Relaxed structures from a DFT study of SiMe2Cl2 adsorbed on a free monolayer of MoS2

They can include metastable forms and reference structures, such as a clean host or a free molecule. Learned potentials proposed many of the starting structures, and made any amorphous part.

A slab (C2Cl2H6Mo16S32Si), relaxed in r2SCAN+rVV10 with the first atom held:
59
Lattice="12.6927 0 0 -6.3464 10.9922 0 0 0 24" pbc="T T F"
S 1.587 0.916 5
S 4.758 0.915 5.001
S 7.931 0.915 5.001
S 11.104 0.915 5
S -0.002 3.663 5
S 3.172 3.662 5.001
S 6.345 3.662 5.001
S 9.517 3.662 5.002
S -1.588 6.41 5
S 1.585 6.411 5
S 4.758 6.41 5
S 7.931 6.409 5
S -3.174 9.159 5
S -0.002 9.159 5
S 3.171 9.159 5
S 6.344 9.159 4.999
Mo -0.002 1.831 6.554
Mo 3.173 1.831 6.557
Mo 6.344 1.83 6.556
Mo 9.518 1.83 6.557
Mo -1.588 4.579 6.556
Mo 1.585 4.578 6.555
Mo 4.758 4.578 6.556
Mo 7.931 4.578 6.557
Mo -3.175 7.326 6.554
Mo -0.002 7.327 6.555
Mo 3.171 7.327 6.556
Mo 6.345 7.326 6.555
Mo -4.761 10.075 6.554
Mo -1.588 10.075 6.557
Mo 1.585 10.075 6.555
Mo 4.757 10.075 6.554
S 1.584 0.915 8.109
S 4.759 0.915 8.112
S 7.93 0.914 8.113
S 11.105 0.914 8.111
S -0.001 3.662 8.112
S 3.172 3.664 8.111
S 6.344 3.662 8.113
S 9.518 3.663 8.112
S -1.588 6.411 8.111
S 1.585 6.411 8.111
S 4.758 6.41 8.111
S 7.931 6.411 8.111
S -3.175 9.157 8.109
S 0 9.158 8.111
S 3.171 9.159 8.111
S 6.343 9.158 8.109
H -4.751 10.073 10.474
Cl 3.15 1.901 11.376
Cl -1.529 10.014 11.374
C -4.706 10.097 11.563
H -4.713 9.067 11.927
H -5.602 10.603 11.929
Si -3.187 10.975 12.136
C 3.334 0.083 13.972
H 4.243 0.618 14.246
H 2.481 0.609 14.406
H -2.966 10.073 14.403

A slab (C2Cl2H6Mo16S32Si), relaxed in r2SCAN+rVV10 with the first atom held:
59
Lattice="12.6927 0 0 -6.3464 10.9922 0 0 0 24" pbc="T T F"
S 1.587 0.916 5
S 4.76 0.917 4.999
S 7.934 0.917 4.998
S 11.108 0.917 4.998
S 0 3.664 4.997
S 3.174 3.664 4.998
S 6.347 3.665 4.999
S 9.52 3.665 4.998
S -1.586 6.413 4.997
S 1.587 6.413 4.997
S 4.761 6.413 4.998
S 7.933 6.412 4.998
S -3.174 9.161 4.997
S 0.001 9.161 4.997
S 3.174 9.161 4.998
S 6.348 9.161 4.998
Mo 0 1.833 6.555
Mo 3.174 1.833 6.554
Mo 6.348 1.833 6.553
Mo 9.521 1.833 6.553
Mo -1.586 4.581 6.552
Mo 1.586 4.581 6.552
Mo 4.761 4.581 6.553
Mo 7.934 4.581 6.554
Mo -3.172 7.329 6.553
Mo 0.001 7.329 6.553
Mo 3.174 7.329 6.553
Mo 6.347 7.329 6.553
Mo -4.759 10.076 6.556
Mo -1.586 10.076 6.552
Mo 1.587 10.077 6.553
Mo 4.761 10.077 6.553
S 1.586 0.916 8.109
S 4.762 0.915 8.108
S 7.934 0.917 8.109
S 11.106 0.916 8.109
S 0 3.667 8.108
S 3.173 3.667 8.108
S 6.347 3.665 8.11
S 9.521 3.665 8.109
S -1.586 6.413 8.108
S 1.587 6.413 8.108
S 4.761 6.413 8.109
S 7.934 6.414 8.109
S -3.171 9.159 8.109
S 0 9.16 8.108
S 3.174 9.161 8.109
S 6.346 9.16 8.109
H 3.201 1.845 10.516
Cl -0.024 1.939 11.386
Cl -4.742 10.028 11.382
C 3.148 1.81 11.605
H 4.034 1.288 11.973
H 3.165 2.836 11.979
Si 1.612 0.947 12.155
C 1.416 0.835 13.989
H 0.492 0.317 14.247
H 2.252 0.286 14.427
H 1.386 1.834 14.429

A slab (C2Cl2H6Mo16S32Si), relaxed in r2SCAN+rVV10 with the first atom held:
59
Lattice="12.6927 0 0 -6.3464 10.9922 0 0 0 24" pbc="T T F"
S 1.587 0.916 5
S 4.761 0.915 5.002
S 7.934 0.915 5.002
S 11.108 0.915 5.001
S 0.002 3.663 5.001
S 3.173 3.664 4.999
S 6.348 3.663 4.998
S 9.521 3.664 4.999
S -1.584 6.413 5.002
S 1.588 6.413 5.002
S 4.759 6.413 4.998
S 7.935 6.413 4.999
S -3.171 9.161 5.002
S 0.001 9.16 5.004
S 3.174 9.16 5.003
S 6.347 9.161 4.999
Mo 0.002 1.832 6.557
Mo 3.174 1.832 6.555
Mo 6.347 1.832 6.556
Mo 9.521 1.832 6.555
Mo -1.585 4.58 6.554
Mo 1.589 4.58 6.557
Mo 4.761 4.58 6.552
Mo 7.934 4.58 6.553
Mo -3.172 7.328 6.556
Mo 0.001 7.328 6.559
Mo 3.175 7.328 6.557
Mo 6.348 7.328 6.553
Mo -4.759 10.076 6.556
Mo -1.586 10.076 6.559
Mo 1.588 10.076 6.559
Mo 4.762 10.075 6.557
S 1.59 0.915 8.11
S 4.76 0.918 8.113
S 7.934 0.917 8.113
S 11.106 0.915 8.11
S 0.001 3.666 8.11
S 3.178 3.666 8.109
S 6.347 3.665 8.109
S 9.519 3.665 8.109
S -1.586 6.411 8.113
S 1.589 6.411 8.114
S 4.763 6.411 8.11
S 7.933 6.412 8.11
S -3.174 9.161 8.113
S 0.001 9.16 8.114
S 3.176 9.16 8.114
S 6.348 9.157 8.11
H -1.516 2.715 10.555
Cl 1.734 2.773 11.347
Cl -6.277 10.881 11.363
C -1.433 2.68 11.642
H 10.377 2.169 12.034
H -1.426 3.706 12.016
Si 0.105 1.795 12.15
C 0.347 1.669 13.977
H 1.271 1.138 14.207
H -0.484 1.127 14.434
H 0.401 2.664 14.422

A slab (C2Cl2H6Mo16S32Si), relaxed in r2SCAN+rVV10 with the first atom held:
59
Lattice="12.6927 0 0 -6.3464 10.9922 0 0 0 24" pbc="T T F"
S 1.587 0.916 5
S 4.761 0.916 5.001
S 7.933 0.916 5.001
S 11.107 0.916 5
S 0.001 3.663 4.999
S 3.175 3.664 5
S 6.347 3.663 5.002
S 9.519 3.664 5
S -1.586 6.412 5
S 1.587 6.412 4.999
S 4.761 6.411 5
S 7.933 6.411 5
S -3.172 9.16 5
S 0.001 9.161 5
S 3.174 9.16 5
S 6.347 9.16 5.001
Mo 0.001 1.832 6.557
Mo 3.174 1.832 6.555
Mo 6.347 1.832 6.557
Mo 9.52 1.832 6.555
Mo -1.586 4.58 6.554
Mo 1.587 4.58 6.554
Mo 4.76 4.58 6.557
Mo 7.934 4.58 6.557
Mo -3.173 7.327 6.555
Mo 0.001 7.328 6.555
Mo 3.174 7.327 6.555
Mo 6.347 7.327 6.555
Mo -4.758 10.077 6.555
Mo -1.585 10.076 6.556
Mo 1.587 10.077 6.555
Mo 4.759 10.077 6.555
S 1.588 0.917 8.11
S 4.76 0.916 8.112
S 7.934 0.916 8.112
S 11.106 0.917 8.11
S 0.001 3.666 8.109
S 3.172 3.664 8.112
S 6.347 3.664 8.112
S 9.521 3.664 8.112
S -1.586 6.411 8.11
S 1.587 6.411 8.11
S 4.76 6.412 8.112
S 7.934 6.412 8.112
S -3.171 9.159 8.11
S 0.001 9.16 8.111
S 3.172 9.159 8.11
S 6.347 9.159 8.11
H -4.768 10.102 10.539
H 4.769 10.098 10.539
Cl -0.005 1.986 11.316
C -4.793 10.223 11.624
C 4.795 10.216 11.625
H -3.914 10.794 11.927
H 3.914 10.783 11.93
Si -0.001 0.088 12.135
H -4.737 9.233 12.082
H 4.745 9.225 12.08
Cl -0.001 0.306 14.18
